Relaxed surfaces of Na2Sn4O9 (P-3c1)

Miller indices refer to the conventional cell with roughly a = 5.5 Å, c = 14.7 Å. A slab's termination, or an adsorbate's site, needn't be the most stable one. Unless it was free, the lattice is the bulk crystal's, which may come from another functional.

A (10-10) slab (12 Na, 54 O and 24 Sn atoms), relaxed in r2SCAN:
90
Lattice="5.4166 0 0 0 14.5284 0 0 0 28.8926" pbc="T T F"
Na 5.146 5.554 7.369
Na 0.014 12.436 7.419
O 2.191 13.15 7.668
O 3.144 6.494 7.751
O 2.861 9.953 7.808
O 4.312 3.815 8.791
Sn 2.839 8.209 8.785
Sn 2.644 0.081 9.044
Sn 2.578 11.589 8.998
O 0.961 5.998 9.101
O 0.661 11.122 9.119
O 4.273 13.32 9.146
O 0.898 1.105 9.154
Sn 2.735 5.017 9.23
O 4.724 8.468 9.324
O 3.889 1.209 10.204
Sn 5.347 2.793 10.263
O 1.76 3.623 10.322
O 1.605 8.484 10.356
O 1.829 13.354 10.395
O 3.556 6.275 10.511
Sn 0.036 6.967 10.559
Sn 5.386 10.022 10.588
O 3.534 10.848 10.584
Sn 5.407 14.189 10.566
O 0.577 1.195 11.851
O 4.547 3.664 11.917
Na 2.681 2.147 11.978
O 4.833 8.464 11.956
Na 2.701 5.098 12.197
Na 2.705 9.379 12.174
O 0.848 10.902 12.17
Na 2.713 12.324 12.168
O 0.693 6.124 12.289
O 4.735 13.389 12.316
Sn 5.408 4.524 13.55
Sn 5.413 0.375 13.645
O 1.765 3.586 13.613
Sn 0.01 7.611 13.69
Sn 0.007 11.825 13.732
O 3.91 6.113 13.778
O 3.632 10.913 13.808
O 1.52 13.376 13.8
O 3.55 1.139 13.926
O 1.827 8.449 14.011
O 0.881 6.08 14.882
O 4.575 13.389 14.966
O 1.189 1.152 15.093
O 4.492 3.615 15.085
O 4.215 8.415 15.115
Sn 2.701 2.703 15.16
Sn 2.698 6.918 15.203
Sn 2.711 14.153 15.248
Sn 2.717 10.005 15.343
O 0.944 10.942 15.28
O 3.39 1.14 16.577
O 2.015 8.404 16.603
Na 5.412 2.204 16.724
O 1.86 3.626 16.723
Na 0.003 5.149 16.719
Na 0.007 9.43 16.696
O 3.292 6.064 16.937
Na 0.027 12.381 16.915
O 3.578 10.864 16.976
O 2.132 13.334 17.041
Sn 2.718 0.34 18.327
O 4.591 3.68 18.309
Sn 2.739 4.506 18.304
Sn 2.672 7.562 18.334
O 4.569 8.253 18.382
O 0.88 1.175 18.498
O 1.104 6.045 18.537
O 0.948 10.905 18.571
Sn 2.778 11.736 18.629
O 4.236 13.319 18.688
O 3.401 6.06 19.568
O 3.852 1.208 19.747
Sn 5.389 9.512 19.663
O 1.811 13.424 19.739
O 2.047 3.406 19.773
O 1.747 8.531 19.792
Sn 0.064 14.447 19.848
Sn 0.13 2.939 19.894
Sn 5.286 6.319 20.108
O 3.812 10.714 20.102
O 5.264 4.576 21.085
O 4.981 8.034 21.141
O 0.517 1.378 21.224
Na 2.695 2.093 21.474
Na 2.979 8.975 21.523

A (10-10) slab (12 Na, 54 O and 24 Sn atoms), relaxed in r2SCAN with the first 40 atoms held:
90
Lattice="5.4166 0 0 0 14.5284 0 0 0 28.7095" pbc="T T F"
O 0.64 1.155 11.918
O 4.777 8.419 11.918
Na 2.708 2.154 12.101
O 4.563 3.632 12.101
Na 2.708 5.11 12.101
Na 2.708 9.418 12.101
O 0.854 10.896 12.101
Na 2.708 12.374 12.101
O 0.64 6.109 12.284
O 4.777 13.373 12.284
Sn 0 0.347 13.665
O 1.781 3.632 13.707
Sn 0 4.541 13.665
Sn 0 7.611 13.665
O 3.635 10.896 13.707
Sn 0 11.806 13.665
O 3.901 6.109 13.8
O 1.516 13.373 13.8
O 3.584 1.155 13.984
O 1.833 8.419 13.984
O 0.876 6.109 14.909
O 4.541 13.373 14.909
O 1.193 1.155 15.092
O 4.224 8.419 15.092
Sn 2.708 2.723 15.228
O 4.489 3.632 15.186
Sn 2.708 6.917 15.228
Sn 2.708 9.987 15.228
O 0.927 10.896 15.186
Sn 2.708 14.181 15.228
O 3.348 1.155 16.609
O 2.068 8.419 16.609
Na 0 2.154 16.792
O 1.854 3.632 16.792
Na 0 5.11 16.792
Na 0 9.418 16.792
O 3.562 10.896 16.792
Na 0 12.374 16.792
O 3.348 6.109 16.975
O 2.068 13.373 16.975
O 1.773 3.666 7.288
O 3.644 10.93 7.288
Na 0.211 2.197 7.367
Na 0.011 5.218 7.356
Na 5.205 9.461 7.367
Na 5.405 12.483 7.356
O 3.341 6.219 7.659
O 2.076 13.483 7.659
Sn 2.659 4.477 8.793
Sn 2.757 11.741 8.793
O 4.483 3.576 8.885
O 0.933 10.84 8.885
Sn 2.631 0.19 9.112
O 1.136 6.137 9.097
Sn 2.786 7.454 9.112
O 4.28 13.401 9.097
O 0.853 1.173 9.268
O 4.563 8.437 9.268
O 3.616 6.07 10.343
O 1.801 13.334 10.343
O 3.864 1.177 10.375
O 1.553 8.441 10.375
Sn 0.001 2.778 10.494
O 1.793 3.666 10.463
Sn 5.416 10.042 10.494
O 3.624 10.93 10.463
Sn 0.013 6.927 10.563
Sn 5.404 14.191 10.563
Sn 2.712 0.319 18.335
Sn 2.704 7.583 18.335
Sn 2.691 4.512 18.442
Sn 2.726 11.776 18.442
O 0.864 1.116 18.508
O 4.501 3.629 18.494
O 1.173 6.069 18.514
O 4.553 8.38 18.508
O 0.915 10.893 18.494
O 4.244 13.333 18.514
O 3.6 6.081 19.613
O 1.817 13.345 19.613
O 3.869 1.159 19.701
O 1.547 8.423 19.701
Sn 0.109 2.553 19.834
Sn 5.307 9.817 19.834
Sn 5.388 6.978 19.852
Sn 0.028 14.243 19.852
O 1.689 3.705 19.967
O 3.728 10.97 19.967
O 0.532 1.11 21.2
O 4.885 8.374 21.2

A (10-10) slab (20 Na, 90 O and 40 Sn atoms), relaxed in r2SCAN with the first 60 atoms held:
150
Lattice="5.4166 0 0 0 14.5284 0 0 0 38.2744" pbc="T T F"
O 0.876 6.109 14.909
O 4.541 13.373 14.909
O 1.193 1.155 15.092
O 4.224 8.419 15.092
Sn 2.708 2.723 15.228
O 4.489 3.632 15.186
Sn 2.708 6.917 15.228
Sn 2.708 9.987 15.228
O 0.927 10.896 15.186
Sn 2.708 14.181 15.228
O 3.348 1.155 16.609
O 2.068 8.419 16.609
Na 0 2.154 16.792
O 1.854 3.632 16.792
Na 0 5.11 16.792
Na 0 9.418 16.792
O 3.562 10.896 16.792
Na 0 12.374 16.792
O 3.348 6.109 16.975
O 2.068 13.373 16.975
Sn 2.708 0.347 18.355
O 4.489 3.632 18.398
Sn 2.708 4.541 18.355
Sn 2.708 7.611 18.355
O 0.927 10.896 18.398
Sn 2.708 11.806 18.355
O 1.193 6.109 18.491
O 4.224 13.373 18.491
O 0.876 1.155 18.674
O 4.541 8.419 18.674
O 3.584 6.109 19.6
O 1.833 13.373 19.6
O 3.901 1.155 19.783
O 1.516 8.419 19.783
Sn 0 2.723 19.919
O 1.781 3.632 19.877
Sn 0 6.917 19.919
Sn 0 9.987 19.919
O 3.635 10.896 19.877
Sn 0 14.181 19.919
O 0.64 1.155 21.3
O 4.777 8.419 21.3
Na 2.708 2.154 21.483
O 4.563 3.632 21.483
Na 2.708 5.11 21.483
Na 2.708 9.418 21.483
O 0.854 10.896 21.483
Na 2.708 12.374 21.483
O 0.64 6.109 21.666
O 4.777 13.373 21.666
Sn 0 0.347 23.046
Sn 0 4.541 23.046
Sn 0 7.611 23.046
Sn 0 11.806 23.046
O 1.781 3.632 23.089
O 3.635 10.896 23.089
O 3.901 6.109 23.182
O 1.516 13.373 23.182
O 3.584 1.155 23.365
O 1.833 8.419 23.365
Na 5.128 5.524 7.387
Na 0.011 12.464 7.392
O 2.192 13.167 7.645
O 3.13 6.482 7.763
O 2.868 9.957 7.769
O 4.299 3.808 8.829
Sn 2.836 8.22 8.751
Sn 2.646 0.092 9.037
Sn 2.57 11.596 8.961
O 0.943 5.968 9.114
O 0.657 11.111 9.063
O 4.275 13.338 9.121
O 0.902 1.116 9.154
Sn 2.723 5.014 9.26
O 4.716 8.449 9.311
O 3.888 1.211 10.22
Sn 5.341 2.798 10.308
O 1.599 8.476 10.318
O 1.755 3.624 10.369
O 1.823 13.347 10.366
O 3.554 6.258 10.543
Sn 5.384 10.017 10.542
O 3.533 10.846 10.535
Sn 5.41 14.199 10.545
Sn 0.028 6.955 10.564
O 0.584 1.199 11.848
O 4.847 8.465 11.942
Na 2.678 2.152 12.016
O 4.546 3.649 11.98
Na 2.704 9.362 12.116
O 0.856 10.912 12.104
Na 2.709 12.329 12.134
Na 2.692 5.087 12.227
O 0.683 6.116 12.306
O 4.729 13.398 12.285
Sn 5.415 0.372 13.636
Sn 5.397 4.523 13.613
O 1.764 3.602 13.681
Sn 0.014 7.61 13.681
O 3.631 10.891 13.696
Sn 5.411 11.817 13.665
O 3.91 6.097 13.804
O 1.511 13.387 13.778
O 3.57 1.172 13.957
O 1.849 8.425 13.983
O 0.859 6.103 24.292
O 4.555 13.357 24.318
O 1.197 1.141 24.496
O 4.215 8.431 24.471
Sn 2.714 2.711 24.609
O 4.494 3.637 24.578
Sn 2.694 6.918 24.593
O 0.945 10.926 24.593
Sn 2.71 14.156 24.638
Sn 2.728 10.005 24.661
O 3.395 1.131 25.99
O 2.025 8.412 25.968
Na 0.016 9.441 26.048
Na 5.415 2.2 26.14
O 1.852 3.617 26.17
Na 0.004 5.167 26.158
O 3.277 6.064 26.333
O 3.579 10.879 26.294
Na 0.03 12.376 26.259
O 2.124 13.329 26.426
Sn 2.715 0.33 27.729
O 4.591 3.682 27.739
Sn 2.741 4.511 27.732
Sn 2.68 7.574 27.71
O 4.571 8.27 27.732
O 0.885 1.181 27.909
O 0.954 10.904 27.906
O 1.109 6.052 27.956
Sn 2.784 11.73 27.967
O 4.237 13.318 28.055
O 3.409 6.08 28.963
Sn 5.401 9.515 29.014
O 1.806 13.413 29.12
O 3.85 1.19 29.154
O 2.052 3.418 29.211
O 1.766 8.561 29.161
Sn 0.062 14.436 29.237
Sn 0.138 2.933 29.314
O 3.826 10.721 29.445
Sn 5.289 6.308 29.524
O 5.256 4.571 30.505
O 4.995 8.046 30.512
O 0.517 1.362 30.629
Na 2.697 2.065 30.883
Na 2.997 9.004 30.887
